Relaxed surfaces of SnPd5 (Cmmm)

Miller indices refer to the conventional cell with roughly a = 4.0 Å, b = 11.9 Å, c = 4.0 Å. A slab's termination, or an adsorbate's site, needn't be the most stable one. Unless it was free, the lattice is the bulk crystal's, which may come from another functional.

A (131) slab (20 Pd and 4 Sn atoms), relaxed in RPBE:
24
Lattice="5.8297 0 0 -1.4324 7.2836 0 0 0 21.28" pbc="T T F"
Pd 0.012 5.228 7.139
Pd 2.934 0.35 7.177
Pd 0.002 0.36 7.189
Pd 1.481 2.797 7.172
Pd 4.389 2.792 7.157
Sn 2.949 5.236 7.164
Sn 0.022 3.504 9.442
Pd 1.468 1.076 9.503
Pd 4.385 1.071 9.509
Pd 2.947 3.488 9.465
Pd 1.49 5.912 9.455
Pd 4.409 5.927 9.485
Sn 2.943 1.745 11.838
Pd 0.018 1.761 11.815
Pd 1.497 4.174 11.777
Pd 4.409 4.178 11.771
Pd 0.042 6.621 11.825
Pd 2.953 6.606 11.795
Sn 0.016 0.013 14.116
Pd 2.953 0.021 14.141
Pd 1.484 2.452 14.108
Pd 4.406 2.457 14.122
Pd 0.031 4.899 14.103
Pd 2.963 4.889 14.091
